Relaxed surfaces of Ag10Te (P-3)

Miller indices refer to the conventional cell with roughly a = 5.0 Å, c = 19.5 Å. A slab's termination, or an adsorbate's site, needn't be the most stable one. Unless it was free, the lattice is the bulk crystal's, which may come from another functional.

A (0001) slab (20 Ag and 2 Te atoms), relaxed in r2SCAN+rVV10:
22
Lattice="4.9787 0 0 -2.4894 4.3117 0 0 0 31.0351" pbc="T T F"
Te 2.489 1.437 7.166
Ag 0 2.874 7.288
Ag 1.643 0.011 9.63
Ag 4.148 1.418 9.63
Ag 1.677 2.883 9.63
Ag 0 0 11.962
Ag 2.489 1.437 12.008
Ag 0 2.874 11.955
Ag 0.822 1.439 14.337
Ag -1.654 2.881 14.337
Ag 0.833 4.304 14.337
Ag 1.657 0.008 16.698
Ag 4.144 1.431 16.698
Ag 1.668 2.873 16.698
Ag 0 2.874 19.027
Ag 0 0 19.073
Ag 2.489 1.437 19.08
Ag 0.812 1.429 21.405
Ag -1.658 2.894 21.405
Ag 0.846 4.301 21.405
Ag 2.489 1.437 23.747
Te 0 2.874 23.869

A (11-21) slab (100 Ag and 10 Te atoms), relaxed in r2SCAN+rVV10 with the first 44 atoms held:
110
Lattice="8.6234 0 0 -4.3117 19.7805 0 0 0 26.9398" pbc="T T F"
Te 2.874 8.878 11.188
Ag 5.749 8.856 11.191
Ag 1.433 1.694 11.261
Ag 4.315 1.694 11.261
Ag 7.186 1.695 11.268
Ag 2.874 4.119 11.792
Ag 0 4.156 11.787
Ag 5.749 4.152 11.788
Ag -0.006 14.455 12.139
Ag -2.884 14.459 12.166
Ag 2.89 14.457 12.155
Ag -1.428 6.575 12.304
Ag 1.422 6.576 12.315
Ag 4.318 6.578 12.331
Ag -1.437 16.882 12.682
Ag 1.437 16.915 12.678
Ag 4.312 16.878 12.683
Ag -2.875 19.338 13.203
Ag -0.004 19.339 13.209
Ag 2.878 19.339 13.209
Ag -1.437 12.178 13.279
Te 1.437 12.156 13.282
Ag 0.004 2.008 13.73
Ag 2.875 2.009 13.737
Ag 5.745 2.008 13.731
Te -1.437 9.191 13.658
Ag 1.437 9.169 13.661
Ag 7.186 4.432 14.262
Ag 1.437 4.465 14.257
Ag 4.312 4.469 14.257
Ag -1.422 14.771 14.625
Ag 1.428 14.772 14.636
Ag 4.306 14.769 14.609
Ag 0.006 6.892 14.801
Ag 2.884 6.888 14.774
Ag 5.733 6.89 14.784
Ag -2.874 17.228 15.148
Ag 0 17.191 15.152
Ag 2.874 17.195 15.152
Ag 2.874 12.491 15.749
Ag -1.433 19.652 15.679
Ag 1.437 19.652 15.672
Ag 4.308 19.653 15.679
Te 5.749 12.469 15.751
Ag -0.055 13.93 7.331
Ag 2.898 14.032 7.278
Ag -2.891 14.072 7.266
Ag 1.418 16.391 7.733
Ag -1.414 16.36 7.768
Ag 4.281 16.384 7.771
Te 1.554 11.625 8.052
Ag -2.884 18.758 8.275
Ag -0.011 18.77 8.284
Ag 2.868 18.776 8.278
Te -1.691 8.348 8.633
Ag -0.008 1.394 8.787
Ag 2.86 1.395 8.791
Ag 5.732 1.395 8.782
Ag -0.898 11.351 9.214
Ag 1.41 3.814 9.318
Ag 4.274 3.808 9.315
Ag 7.166 3.776 9.313
Ag 0.761 8.942 9.533
Ag -1.464 14.127 9.714
Ag 4.282 14.141 9.692
Ag 1.401 14.164 9.716
Ag -0.06 6.232 9.786
Ag 2.806 6.209 9.847
Ag 5.685 6.177 9.834
Ag -2.885 16.612 10.219
Ag -0.012 16.573 10.227
Ag 2.863 16.58 10.223
Ag 2.629 11.816 10.689
Ag -1.436 19.034 10.745
Ag 1.433 19.032 10.741
Ag 4.3 19.032 10.746
Te 5.626 11.847 10.908
Te 2.997 9.5 16.032
Ag 1.436 2.313 16.194
Ag 4.324 2.314 16.194
Ag 7.19 2.315 16.199
Ag 5.994 9.531 16.251
Ag 2.885 4.735 16.721
Ag 0.012 4.774 16.713
Ag 5.761 4.767 16.717
Ag -2.806 15.138 17.093
Ag 2.939 15.17 17.106
Ag -1.401 7.183 17.223
Ag 1.464 7.22 17.226
Ag 4.342 7.206 17.248
Ag 0.06 15.115 17.154
Ag -0.761 12.405 17.407
Ag -1.41 17.533 17.621
Ag 4.349 17.539 17.625
Ag 1.457 17.571 17.627
Ag 0.898 9.996 17.726
Ag 1.452 0.172 18.149
Ag 4.32 0.172 18.153
Ag 7.203 0.171 18.157
Te 1.691 12.999 18.307
Ag 0.011 2.577 18.656
Ag 2.884 2.589 18.665
Ag 5.755 2.571 18.662
Te -1.554 9.722 18.888
Ag 1.414 4.986 19.172
Ag 4.343 4.963 19.168
Ag 7.205 4.956 19.207
Ag 0.055 7.417 19.608
Ag 2.891 7.275 19.674
Ag 5.725 7.315 19.662

A (11-20) slab (100 Ag and 10 Te atoms), relaxed in r2SCAN+rVV10 with the first 44 atoms held:
110
Lattice="8.6234 0 0 0 19.6233 0 0 0 28.5353" pbc="T T F"
Ag 0.004 1.182 12.191
Ag 2.875 1.182 12.198
Ag 5.745 1.182 12.191
Ag 2.89 13.731 12.195
Ag 5.74 13.731 12.206
Ag 8.617 13.731 12.179
Ag 7.186 3.521 13.023
Ag 1.437 3.554 13.023
Ag 4.312 3.558 13.023
Ag 1.437 8.295 13.023
Te 7.186 8.318 13.023
Te 1.437 11.306 13.023
Ag 7.186 11.328 13.023
Ag 1.437 16.103 13.023
Ag 4.312 16.066 13.023
Ag 7.186 16.07 13.023
Ag 2.884 5.892 13.84
Ag 5.749 18.441 13.848
Ag 0.006 5.892 13.867
Ag 5.733 5.892 13.851
Ag 2.878 18.441 13.855
Ag 8.62 18.441 13.855
Ag 1.433 1.182 14.681
Ag 4.315 1.182 14.68
Ag 7.186 1.182 14.687
Ag 1.428 13.731 14.695
Ag 4.306 13.731 14.668
Ag 7.202 13.731 14.684
Ag 2.874 3.521 15.512
Ag 0 3.558 15.512
Ag 5.749 3.554 15.512
Te 2.874 8.318 15.512
Ag 5.749 8.295 15.512
Ag 2.874 11.328 15.512
Te 5.749 11.306 15.512
Ag 0 16.066 15.512
Ag 2.874 16.07 15.512
Ag 5.749 16.103 15.512
Ag 1.422 5.892 16.34
Ag 7.196 5.892 16.33
Ag 1.437 18.441 16.338
Ag 4.308 18.441 16.345
Ag 7.19 18.441 16.344
Ag 4.318 5.892 16.357
Ag 2.928 13.975 7.336
Ag 5.755 14.034 7.296
Ag 8.598 13.862 7.358
Te 1.677 11.505 7.688
Ag 1.433 16.249 8.058
Ag 4.294 16.238 8.095
Ag 7.226 16.241 8.068
Ag 2.875 18.534 8.895
Ag 5.745 18.528 8.888
Ag 8.62 18.539 8.896
Ag 8.228 11.344 9.41
Ag 1.421 1.22 9.693
Ag 4.302 1.218 9.697
Ag 7.174 1.221 9.701
Ag 4.3 13.674 9.731
Ag 7.144 13.877 9.734
Ag 1.422 13.755 9.761
Te 2.58 8.119 10.4
Ag 2.485 11.153 10.384
Ag 2.847 3.5 10.522
Ag 5.721 3.536 10.528
Ag 8.581 3.534 10.528
Ag 2.878 16.073 10.543
Te 5.755 11.262 10.551
Ag 0.009 16.115 10.555
Ag 5.727 16.155 10.554
Ag 1.359 5.813 11.337
Ag 4.236 5.848 11.302
Ag 7.106 5.847 11.356
Ag 5.045 8.518 11.386
Ag 1.441 18.456 11.368
Ag 4.298 18.461 11.375
Ag 7.192 18.464 11.374
Ag 7.89 11.105 17.149
Ag 0.013 1.163 17.16
Ag 2.871 1.167 17.167
Ag 5.743 1.159 17.161
Ag 0.075 13.775 17.233
Ag 2.953 13.81 17.198
Ag 5.83 13.776 17.179
Ag 4.302 3.508 17.98
Ag 7.208 3.468 17.981
Ag 1.433 3.55 17.993
Te 7.18 8.361 17.984
Ag 1.465 16.123 18.014
Ag 4.354 16.089 18.008
Ag 7.214 16.088 18.007
Te 1.731 11.504 18.135
Ag 1.827 8.47 18.151
Ag 5.792 5.746 18.801
Ag 0.012 5.949 18.804
Ag 2.89 5.868 18.775
Ag 0.01 18.406 18.838
Ag 2.89 18.404 18.843
Ag 5.761 18.402 18.834
Ag 4.707 8.279 19.125
Ag 1.437 1.089 19.64
Ag 4.315 1.085 19.64
Ag 7.19 1.096 19.648
Ag 0.018 3.385 20.441
Ag 2.878 3.374 20.477
Ag 5.709 3.383 20.467
Te 2.634 8.118 20.848
Ag 1.383 5.649 21.199
Ag 7.18 5.589 21.239
Ag 4.337 5.762 21.178

A (11-20) slab (100 Ag and 10 Te atoms), relaxed in r2SCAN+rVV10 with the first 34 atoms held:
110
Lattice="8.6234 0 0 0 19.6233 0 0 0 26.0459" pbc="T T F"
Ag 1.422 5.892 11.361
Ag 4.318 5.892 11.378
Ag 7.196 5.892 11.351
Ag 1.437 18.441 11.359
Ag 4.308 18.441 11.366
Ag 7.19 18.441 11.365
Ag 0.004 1.182 12.191
Ag 2.875 1.182 12.198
Ag 5.745 1.182 12.191
Ag 2.89 13.731 12.195
Ag 5.74 13.731 12.206
Ag 8.617 13.731 12.179
Ag 7.186 3.521 13.023
Ag 1.437 3.554 13.023
Ag 4.312 3.558 13.023
Ag 1.437 8.295 13.023
Te 7.186 8.318 13.023
Te 1.437 11.306 13.023
Ag 7.186 11.328 13.023
Ag 1.437 16.103 13.023
Ag 4.312 16.066 13.023
Ag 7.186 16.07 13.023
Ag 2.884 5.892 13.84
Ag 5.749 18.441 13.848
Ag 0.006 5.892 13.867
Ag 5.733 5.892 13.851
Ag 2.878 18.441 13.855
Ag 8.62 18.441 13.855
Ag 1.433 1.182 14.681
Ag 4.315 1.182 14.68
Ag 7.186 1.182 14.687
Ag 1.428 13.731 14.695
Ag 4.306 13.731 14.668
Ag 7.202 13.731 14.684
Ag 2.863 1.188 7.311
Ag 5.726 1.174 7.31
Ag 8.611 1.169 7.313
Ag 8.569 13.694 7.347
Ag 2.908 13.827 7.303
Ag 5.74 13.853 7.293
Te 7.099 8.04 7.784
Te 1.575 11.359 7.795
Ag 1.422 3.521 8.047
Ag 7.162 3.483 8.042
Ag 1.422 16.116 8.025
Ag 4.282 3.534 8.052
Ag 4.292 16.111 8.053
Ag 7.214 16.065 8.055
Ag 5.705 5.829 8.846
Ag 8.583 5.817 8.811
Ag 2.874 18.421 8.815
Ag 5.755 18.406 8.802
Ag 8.61 18.415 8.821
Ag 2.828 5.841 8.882
Ag 7.733 10.906 8.891
Ag 0.834 8.486 9.036
Ag 1.427 1.136 9.727
Ag 4.31 1.131 9.726
Ag 7.176 1.143 9.728
Ag 1.409 13.725 9.743
Ag 4.285 13.713 9.719
Ag 7.169 13.654 9.738
Ag 6.115 8.354 10.367
Ag 2.663 11.273 10.417
Ag 2.868 3.512 10.541
Ag 5.742 3.551 10.539
Ag 8.617 3.557 10.534
Ag 2.866 16.082 10.53
Ag 5.746 16.109 10.53
Ag 8.611 16.063 10.533
Te 3.022 8.306 10.601
Te 5.634 11.284 10.623
Te 2.99 8.339 15.423
Te 5.601 11.317 15.445
Ag 2.877 3.515 15.516
Ag 5.758 3.541 15.516
Ag 0.013 3.56 15.513
Ag 0.007 16.067 15.511
Ag 2.882 16.073 15.507
Ag 5.755 16.111 15.505
Ag 5.961 8.35 15.629
Ag 2.508 11.27 15.678
Ag 4.339 5.91 16.327
Ag 7.215 5.898 16.302
Ag 1.455 5.969 16.308
Ag 1.447 18.481 16.318
Ag 4.313 18.492 16.32
Ag 7.197 18.487 16.319
Ag 7.789 11.137 17.01
Ag 0.014 1.208 17.225
Ag 2.869 1.217 17.244
Ag 5.75 1.202 17.231
Ag 0.89 8.717 17.155
Ag 0.041 13.806 17.235
Ag 2.918 13.794 17.2
Ag 5.795 13.782 17.164
Ag 4.331 3.513 17.993
Ag 7.201 3.507 18.021
Ag 1.409 3.559 17.991
Ag 1.461 16.14 18.004
Ag 4.341 16.09 17.994
Ag 7.201 16.102 17.999
Te 7.048 8.264 18.251
Te 1.524 11.583 18.262
Ag 5.715 5.797 18.743
Ag 0.055 5.929 18.699
Ag 2.898 18.45 18.736
Ag 5.76 18.435 18.735
Ag 0.013 18.454 18.732
Ag 2.883 5.771 18.753

A (11-23) slab (100 Ag and 10 Te atoms), relaxed in r2SCAN+rVV10 with the first 44 atoms held:
110
Lattice="8.6234 0 0 -4.3117 20.9963 0 0 0 27.2966" pbc="T T F"
Ag -1.437 17.675 11.422
Ag 1.437 17.706 11.411
Ag 4.312 17.671 11.424
Ag -2.875 20.185 11.35
Ag -0.004 20.188 11.357
Ag 2.878 20.187 11.356
Ag -2.884 15.199 11.49
Ag -0.006 15.189 11.465
Ag 2.89 15.195 11.48
Te 2.874 9.544 11.853
Ag 5.749 9.524 11.861
Ag -1.437 13.244 13.109
Te 1.437 13.223 13.117
Ag 0 5.096 13.546
Ag 5.749 5.092 13.548
Ag -1.428 7.569 13.48
Ag 1.422 7.572 13.49
Ag 4.318 7.578 13.505
Ag 1.433 2.58 13.614
Ag 4.315 2.58 13.613
Ag 7.186 2.582 13.62
Ag 2.874 5.061 13.559
Ag -0.004 0.077 13.683
Ag 2.878 0.077 13.683
Ag 5.749 0.074 13.677
Ag -2.874 18.591 13.737
Ag 2.874 18.56 13.749
Ag -1.422 16.08 13.807
Ag 1.428 16.084 13.817
Ag 4.306 16.074 13.792
Ag 0 18.557 13.75
Te -1.437 10.43 14.18
Ag 1.437 10.409 14.188
Te -2.874 14.108 15.443
Ag 2.874 14.129 15.435
Ag 0.006 8.464 15.831
Ag 2.884 8.454 15.806
Ag 5.733 8.458 15.816
Ag 0.004 3.465 15.94
Ag 2.875 3.467 15.946
Ag 5.745 3.465 15.94
Ag 7.186 5.947 15.886
Ag 1.437 5.978 15.874
Ag 4.312 5.981 15.873
Te 2.882 7.49 7.258
Ag 5.123 8.159 8.582
Ag 4.268 5.555 8.78
Ag 1.403 5.672 8.808
Ag 1.42 0.774 8.95
Ag 2.844 3.174 8.902
Ag 5.762 3.225 8.907
Ag -0.024 3.26 8.903
Ag 7.148 5.738 8.873
Ag 4.316 0.778 8.955
Ag 7.191 0.782 8.959
Ag -2.867 16.892 9.042
Ag -1.429 19.335 9.021
Ag 1.445 19.321 9.017
Ag 4.312 19.324 9.024
Ag -1.364 14.511 9.122
Ag 1.463 14.525 9.129
Ag -0.001 16.902 9.073
Ag 2.92 16.871 9.078
Ag 4.306 14.404 9.219
Ag 1.72 8.538 9.496
Te -1.171 8.785 9.7
Te 6.053 12.395 10.532
Ag 1.435 4.182 11.218
Ag 4.326 4.163 11.219
Ag 7.187 4.16 11.237
Ag 2.923 6.611 11.169
Ag 0.031 6.663 11.165
Ag 5.742 6.68 11.151
Ag 0.003 1.673 11.303
Ag 2.872 1.676 11.306
Ag 5.751 1.665 11.304
Ag 3.52 12.446 11.49
Ag 5.103 11.207 15.807
Ag 1.44 0.981 15.991
Ag 4.309 0.983 15.994
Ag 7.184 0.991 15.993
Ag -2.923 17.042 16.128
Ag -0.031 16.989 16.131
Ag 2.881 16.973 16.145
Ag -1.435 19.471 16.079
Ag 1.436 19.492 16.06
Ag 4.297 19.49 16.077
Te 2.571 11.257 16.764
Te 1.171 14.868 17.596
Ag -1.72 15.115 17.8
Ag 4.317 9.249 18.078
Ag 0.001 6.75 18.224
Ag 5.704 6.782 18.219
Ag -1.463 9.128 18.168
Ag 1.364 9.142 18.174
Ag -0.005 1.878 18.342
Ag 2.892 1.882 18.347
Ag 5.744 1.874 18.338
Ag 1.429 4.317 18.276
Ag 4.311 4.329 18.273
Ag 7.178 4.331 18.279
Ag 2.867 6.761 18.255
Ag 1.475 17.915 18.424
Ag 0.024 20.393 18.394
Ag 2.861 20.428 18.39
Ag -2.844 20.479 18.395
Ag -1.403 17.981 18.489
Ag 4.355 18.097 18.517
Ag 3.5 15.493 18.714
Te -2.882 16.163 20.039

A (11-21) slab (100 Ag and 10 Te atoms), relaxed in r2SCAN+rVV10:
110
Lattice="8.6234 0 0 -4.3117 19.7805 0 0 0 26.3718" pbc="T T F"
Te 2.841 7.923 7.291
Ag 1.431 1.021 7.361
Ag 4.314 1.019 7.371
Ag 7.191 1.025 7.368
Ag -0.004 3.433 7.805
Ag 2.868 3.406 7.794
Ag 5.756 3.425 7.81
Ag 4.33 5.797 8.249
Ag -2.854 13.935 8.247
Ag 1.405 5.82 8.29
Ag 7.184 5.814 8.316
Ag -0.033 13.82 8.305
Ag 2.947 13.949 8.253
Ag -1.402 16.25 8.696
Ag 1.436 16.28 8.688
Ag 4.317 16.286 8.702
Te 1.672 11.565 8.92
Ag -2.857 18.655 9.153
Ag -0.006 18.657 9.175
Ag 2.884 18.652 9.18
Te -1.383 8.549 9.411
Ag 4.394 8.45 9.532
Ag 1.519 8.618 9.722
Ag 0.007 1.301 9.779
Ag 2.873 1.326 9.77
Ag 5.752 1.3 9.782
Ag -0.795 11.427 10.099
Ag 1.43 3.817 10.273
Ag 4.312 3.798 10.265
Ag 7.199 3.773 10.28
Ag -1.446 14.137 10.69
Ag 1.407 14.109 10.703
Ag 4.307 14.123 10.676
Ag 2.877 6.242 10.773
Ag 5.751 6.199 10.774
Ag 0.008 6.313 10.781
Ag 2.871 16.547 11.171
Ag -2.878 16.613 11.16
Ag -0.003 16.553 11.176
Ag 2.816 11.785 11.519
Ag -1.428 19.017 11.689
Ag 1.441 18.99 11.692
Ag 4.302 19.003 11.699
Te 5.75 11.827 11.883
Ag 5.88 8.829 11.961
Ag 1.438 1.687 12.213
Ag 4.318 1.686 12.215
Ag 7.188 1.697 12.222
Te 2.878 8.933 12.269
Ag 2.88 4.139 12.73
Ag 5.754 4.143 12.74
Ag 0.015 4.174 12.724
Ag -0.032 14.439 13.133
Ag 2.879 14.424 13.126
Ag -2.893 14.485 13.138
Ag -1.418 6.548 13.234
Ag 1.432 6.61 13.246
Ag 4.344 6.595 13.239
Ag -1.442 16.891 13.632
Ag 1.431 16.894 13.642
Ag 4.297 16.86 13.648
Te 1.434 12.1 14.103
Ag -2.876 19.336 14.15
Ag -0.007 19.348 14.157
Ag 2.874 19.347 14.159
Ag -1.568 12.205 14.411
Te -1.438 9.207 14.489
Ag 0.009 2.031 14.673
Ag 2.871 2.044 14.68
Ag 5.74 2.017 14.682
Ag 1.495 9.249 14.853
Ag 7.189 4.42 15.212
Ag 1.441 4.486 15.201
Ag 4.314 4.48 15.196
Ag 4.304 14.721 15.591
Ag -1.44 14.835 15.597
Ag 1.435 14.792 15.599
Ag 0.005 6.911 15.696
Ag 2.905 6.925 15.669
Ag 5.758 6.897 15.681
Ag 0 17.236 16.106
Ag 2.881 17.216 16.099
Ag -2.887 17.26 16.091
Ag 5.107 9.607 16.273
Ag 2.793 12.416 16.65
Ag -1.44 19.734 16.59
Ag 1.439 19.708 16.602
Ag 4.304 19.732 16.593
Ag -0.083 12.584 16.84
Te 5.694 12.485 16.961
Ag 1.427 2.382 17.192
Ag 4.318 2.377 17.197
Ag 7.168 2.379 17.219
Te 2.64 9.468 17.452
Ag -0.006 4.747 17.67
Ag 2.876 4.754 17.684
Ag 5.714 4.784 17.675
Ag -1.457 7.099 18.124
Ag 1.365 7.084 18.119
Ag 4.345 7.214 18.067
Ag -2.872 15.219 18.056
Ag -0.018 15.237 18.123
Ag 2.907 15.213 18.082
Ag -1.444 17.609 18.562
Ag 1.443 17.628 18.578
Ag 4.316 17.601 18.567
Ag 1.433 0.228 19.003
Ag 4.309 0.234 19.001
Ag 7.192 0.232 19.011
Te 1.47 13.111 19.081

A (2-1-12) slab (100 Ag and 10 Te atoms), relaxed in r2SCAN+rVV10:
110
Lattice="8.6234 0 0 0 20.245 0 0 0 26.1735" pbc="T T F"
Te 1.673 10.481 7.065
Ag 8.59 12.834 7.307
Ag 2.929 12.955 7.311
Ag 5.755 13.035 7.286
Ag 4.318 17.646 7.634
Ag 1.442 17.665 7.632
Ag 7.195 17.686 7.632
Ag 2.847 2.094 7.979
Ag 5.742 2.176 8.013
Ag 8.584 2.199 8.024
Ag 1.432 15.014 8.529
Ag 7.231 15.026 8.507
Ag 4.298 14.995 8.57
Ag 8.224 10.02 8.726
Te 2.782 6.642 8.826
Ag 2.883 19.727 8.917
Ag 0.013 19.76 8.887
Ag 5.751 19.754 8.891
Ag 4.263 4.219 9.248
Ag 1.403 4.232 9.259
Ag 7.132 4.263 9.332
Ag 2.525 9.62 9.617
Ag 4.297 12.2 9.606
Ag 1.414 12.286 9.645
Ag 7.134 12.406 9.654
Te 5.762 9.636 9.825
Ag 5.206 6.721 10.047
Ag 2.881 17.042 9.989
Ag 5.758 17.045 9.979
Ag 0.001 17.062 9.984
Ag 1.438 1.566 10.344
Ag 4.311 1.575 10.345
Ag 7.184 1.54 10.353
Ag 2.872 14.328 10.98
Ag 0 14.377 11
Ag 5.722 14.404 11.021
Ag 1.725 6.241 11.379
Ag 4.327 19.148 11.371
Ag 1.439 19.151 11.37
Ag 7.192 19.161 11.377
Te 7.345 6.172 11.619
Ag 0.041 3.642 11.733
Ag 2.89 3.637 11.728
Ag 5.724 3.67 11.73
Ag 2.873 11.644 12.003
Ag 5.722 11.646 12.028
Ag 8.596 11.673 11.992
Te 1.469 9.111 12.23
Ag 7.208 9.124 12.249
Ag 1.442 16.444 12.378
Ag 4.297 16.452 12.389
Ag 7.189 16.462 12.388
Ag 0.015 1.012 12.773
Ag 2.883 0.969 12.761
Ag 5.759 1.003 12.776
Ag 4.296 13.723 13.4
Ag 7.176 13.732 13.398
Ag 1.428 13.767 13.413
Ag 0.015 18.529 13.784
Ag 2.869 18.536 13.796
Ag 5.746 18.518 13.785
Te 2.842 5.624 13.943
Ag 5.727 5.611 13.924
Ag 7.213 3.089 14.145
Ag 1.439 3.091 14.17
Ag 4.339 3.062 14.181
Ag 1.422 11.098 14.446
Ag 4.27 11.093 14.441
Ag 7.211 11.065 14.443
Te 5.59 8.563 14.554
Ag 2.587 8.494 14.795
Ag 2.873 15.829 14.803
Ag 5.743 15.819 14.796
Ag 8.608 15.832 14.802
Ag 7.214 0.332 15.152
Ag 1.44 0.407 15.194
Ag 4.311 0.359 15.174
Ag 0 13.16 15.829
Ag 2.873 13.169 15.83
Ag 5.752 13.195 15.82
Ag 7.729 8.015 16.127
Ag 1.431 17.938 16.185
Ag 4.311 17.919 16.189
Ag 7.177 17.935 16.195
Te 7.173 5.1 16.349
Ag 5.801 2.329 16.519
Ag 2.898 2.449 16.528
Ag 0.015 2.535 16.567
Ag 1.787 5.116 16.557
Ag 5.803 10.472 16.841
Ag 0.049 10.517 16.925
Ag 2.909 10.503 16.915
Te 1.529 8.093 17.347
Ag 4.299 15.22 17.286
Ag 7.184 15.227 17.282
Ag 1.428 15.253 17.256
Ag 4.711 4.715 17.448
Ag 0.014 19.985 17.603
Ag 2.88 19.966 17.644
Ag 5.704 19.954 17.666
Ag 4.351 12.536 18.149
Ag 1.464 12.641 18.195
Ag 7.193 12.559 18.161
Ag 2.87 17.315 18.542
Ag 5.74 17.294 18.542
Ag 8.617 17.335 18.54
Ag 7.18 1.7 18.888
Ag 1.383 1.78 18.862
Ag 4.345 1.902 18.866
Te 2.638 4.254 19.109

A (10-10) slab (60 Ag and 6 Te atoms), relaxed in r2SCAN+rVV10 with the first 22 atoms held:
66
Lattice="4.9787 0 0 0 19.6233 0 0 0 25.9196" pbc="T T F"
Ag 4.146 1.182 11.514
Ag 2.489 3.558 11.518
Ag 0.844 5.892 11.512
Ag 4.134 13.731 11.524
Ag 2.489 16.066 11.518
Ag 0.832 18.441 11.522
Ag 3.307 5.892 12.946
Ag 1.661 13.731 12.94
Ag 1.664 1.182 12.955
Ag 0 3.521 12.955
Te 0 8.318 12.955
Ag 0 11.328 12.955
Ag 0 16.07 12.955
Ag 3.321 18.441 12.951
Ag 4.147 1.182 14.396
Ag 2.489 3.554 14.392
Ag 0.828 5.892 14.408
Ag 2.489 8.295 14.392
Te 2.489 11.306 14.392
Ag 4.161 13.731 14.402
Ag 2.489 16.103 14.392
Ag 0.825 18.441 14.393
Ag 1.659 1.156 7.27
Ag 0.013 3.516 7.273
Ag 3.38 5.802 7.3
Ag 1.673 13.771 7.293
Ag 4.959 16.066 7.278
Ag 3.331 18.43 7.273
Te 2.512 8.276 8.505
Ag 4.16 1.158 8.614
Ag 2.497 3.495 8.602
Ag 0.854 5.883 8.616
Ag 4.142 13.687 8.57
Ag 2.495 16.076 8.611
Ag 0.832 18.424 8.591
Ag 2.437 11.316 8.843
Ag 0.015 8.283 10.017
Ag 1.655 1.187 10.094
Ag 0 3.565 10.09
Ag 3.314 5.918 10.118
Te 4.925 11.265 10.118
Ag 1.671 13.745 10.091
Ag 0 16.099 10.094
Ag 3.311 18.433 10.096
Ag 1.665 1.181 15.819
Ag 0.007 3.556 15.82
Ag 3.329 5.886 15.79
Ag 1.659 13.738 15.82
Ag 4.976 16.07 15.823
Ag 3.318 18.433 15.813
Ag 2.701 11.273 17.172
Ag 4.157 1.163 17.305
Ag 2.501 3.498 17.306
Ag 0.852 5.904 17.263
Ag 4.167 13.783 17.258
Ag 2.47 16.049 17.324
Ag 0.832 18.428 17.295
Te 2.511 8.33 17.351
Ag 0.187 9.8 17.833
Ag 1.666 1.151 18.636
Ag 0.025 3.523 18.63
Ag 3.382 5.806 18.59
Ag 1.648 13.553 18.641
Ag 3.313 18.415 18.625
Ag 0.018 16.106 18.657
Te 4.322 11.988 19.355

A (2-1-11) slab (100 Ag and 10 Te atoms), relaxed in r2SCAN+rVV10:
110
Lattice="8.6234 0 0 4.3117 19.7805 0 0 0 25.8617" pbc="T T F"
Ag 2.87 3.349 7.227
Ag 5.767 3.42 7.25
Ag 8.619 3.451 7.262
Te 2.808 7.925 7.429
Ag 5.757 18.43 7.498
Ag 8.633 18.422 7.496
Ag 11.511 18.425 7.504
Ag 4.232 13.587 7.803
Ag 7.197 13.715 7.777
Ag 10.031 13.765 7.76
Te 5.846 11.203 7.981
Ag 4.292 5.619 8.191
Ag 1.429 5.647 8.264
Ag 7.165 5.653 8.276
Ag 2.889 0.876 8.492
Ag 5.761 0.883 8.468
Ag 8.642 0.887 8.465
Ag 5.714 15.913 8.727
Ag 11.512 15.888 8.738
Ag 8.587 15.915 8.757
Ag 5.108 8.237 8.855
Ag 3.415 10.688 9.101
Ag 1.456 3.123 9.643
Ag 4.327 3.137 9.633
Ag 7.203 3.089 9.649
Ag 4.309 18.127 9.911
Ag 7.186 18.131 9.907
Ag 10.065 18.121 9.902
Ag 2.169 8.076 10.091
Te 7.427 7.861 10.2
Ag 11.446 13.34 10.181
Ag 5.696 13.364 10.19
Ag 8.582 13.369 10.168
Ag 7.013 10.849 10.542
Ag 2.904 5.375 10.743
Ag 5.743 5.389 10.711
Ag 8.679 5.354 10.757
Te 9.942 10.856 10.862
Ag 1.445 0.616 11.006
Ag 4.332 0.618 11.001
Ag 7.198 0.622 11.01
Ag 4.283 15.588 11.264
Ag 7.156 15.6 11.256
Ag 10.038 15.643 11.273
Ag 2.9 2.856 12.11
Ag 5.767 2.878 12.113
Ag 8.656 2.878 12.124
Ag 5.744 17.86 12.365
Ag 8.607 17.875 12.37
Ag 11.496 17.878 12.373
Ag 5.808 7.618 12.53
Ag 4.26 13.085 12.629
Ag 7.161 13.079 12.628
Te 2.939 7.629 12.745
Ag 10.023 13.122 12.68
Te 5.684 10.585 13.117
Ag 1.462 5.135 13.234
Ag 4.364 5.129 13.233
Ag 7.223 5.092 13.182
Ag 2.816 10.596 13.331
Ag 5.751 0.337 13.489
Ag 8.64 0.339 13.492
Ag 2.879 0.354 13.497
Ag 8.591 15.336 13.738
Ag 11.479 15.336 13.749
Ag 5.724 15.358 13.751
Ag 1.467 2.614 14.606
Ag 4.341 2.626 14.597
Ag 7.209 2.572 14.589
Ag 4.292 17.596 14.861
Ag 7.179 17.598 14.855
Ag 10.048 17.592 14.852
Te 7.305 7.358 15
Ag 5.72 12.84 15.118
Ag 8.567 12.86 15.105
Ag 2.88 12.825 15.15
Ag 1.61 7.365 15.32
Ag 8.664 4.846 15.694
Ag 2.928 4.85 15.672
Ag 5.801 4.874 15.681
Te 9.82 10.353 15.662
Ag 6.454 10.138 15.771
Ag 1.438 0.083 15.955
Ag 4.314 0.088 15.951
Ag 7.182 0.093 15.96
Ag 4.297 15.077 16.228
Ag 7.167 15.092 16.219
Ag 10.044 15.125 16.213
Ag 5.208 7.526 16.761
Ag 3.516 9.977 17.007
Ag 2.91 2.301 17.135
Ag 5.735 2.326 17.124
Ag 8.66 2.3 17.105
Ag 5.734 17.339 17.369
Ag 8.605 17.327 17.396
Ag 11.486 17.331 17.394
Ag 7.195 12.567 17.597
Ag 10.082 12.561 17.585
Ag 4.332 12.595 17.671
Te 2.777 7.011 17.881
Ag 7.216 4.449 18.102
Ag 1.426 4.499 18.085
Ag 4.392 4.627 18.058
Te 5.816 10.289 18.433
Ag 4.302 19.572 18.366
Ag 7.178 19.564 18.364
Ag 10.047 19.569 18.358
Ag 8.628 14.763 18.6
Ag 11.479 14.794 18.612
Ag 5.754 14.865 18.635
